Relaxed structures: Hf(0001) on HfO2(001) (baddeleyite structure)

The metal film is strained to fit the substrate, and the learned potential PET-MAD placed it. DFT then relaxed the substrate's upper half and the film's two nearest planes, with the rest of the film rigid.

The substrate's slab alone (16 Hf and 32 O atoms), relaxed in r2SCAN+rVV10:
48
Lattice="0 5.1839 0 -10.1846 0 0 0 0 30.1633" pbc="T T F"
O -8.697 1.514 5.5
O -3.605 1.514 5.5
O -6.39 4.166 5.854
O -1.298 4.166 5.854
Hf -9.917 0.239 6.414
Hf -4.824 0.239 6.414
Hf -7.562 2.763 6.657
Hf -2.47 2.763 6.657
O -6.056 1.546 7.155
O -0.964 1.546 7.155
O -9.146 3.871 7.583
O -4.054 3.871 7.583
O -8.776 1.202 8.057
O -3.684 1.202 8.057
O -6.828 3.508 8.587
O -1.736 3.508 8.587
Hf -5.155 2.372 8.974
Hf -0.063 2.372 8.974
Hf -8.012 4.947 9.362
Hf -2.92 4.947 9.362
O -6.357 0.927 9.732
O -1.264 0.927 9.732
O -9.597 3.844 10.377
O -4.505 3.844 10.377
O -9.129 1.32 10.68
O -4.036 1.32 10.68
O -7.24 4.242 11.218
O -2.148 4.242 11.218
Hf -5.603 0.235 11.625
Hf -0.511 0.235 11.625
Hf -8.45 2.82 12.008
Hf -3.358 2.82 12.008
O -6.787 1.668 12.402
O -1.695 1.668 12.402
O -9.918 3.987 12.916
O -4.825 3.987 12.916
O -9.562 1.32 13.426
O -4.47 1.32 13.426
O -7.542 3.656 13.817
O -2.45 3.656 13.817
Hf -6.05 2.424 14.332
Hf -0.958 2.424 14.332
Hf -8.781 4.953 14.572
Hf -3.688 4.953 14.572
O -7.223 1.029 15.142
O -2.131 1.029 15.142
O -10.003 3.678 15.48
O -4.911 3.678 15.48

The strained film alone (24 Hf atoms), relaxed in r2SCAN+rVV10:
24
Lattice="0 5.1839 0 -10.1846 0 0 0 0 30.1633" pbc="T T F"
Hf -7.434 1.338 17.656
Hf -4.039 1.338 17.656
Hf -0.644 1.338 17.656
Hf -9.131 3.929 17.656
Hf -5.736 3.929 17.656
Hf -2.341 3.929 17.656
Hf -9.13 2.034 19.997
Hf -5.735 2.034 19.997
Hf -2.341 2.034 19.997
Hf -7.433 4.626 19.997
Hf -4.038 4.626 19.997
Hf -0.643 4.626 19.997
Hf -7.43 1.417 22.596
Hf -4.035 1.417 22.596
Hf -0.64 1.417 22.596
Hf -9.127 4.009 22.596
Hf -5.732 4.009 22.596
Hf -2.337 4.009 22.596
Hf -9.127 2.281 25.11
Hf -5.732 2.281 25.11
Hf -2.337 2.281 25.11
Hf -7.43 4.873 25.11
Hf -4.035 4.873 25.11
Hf -0.64 4.873 25.11
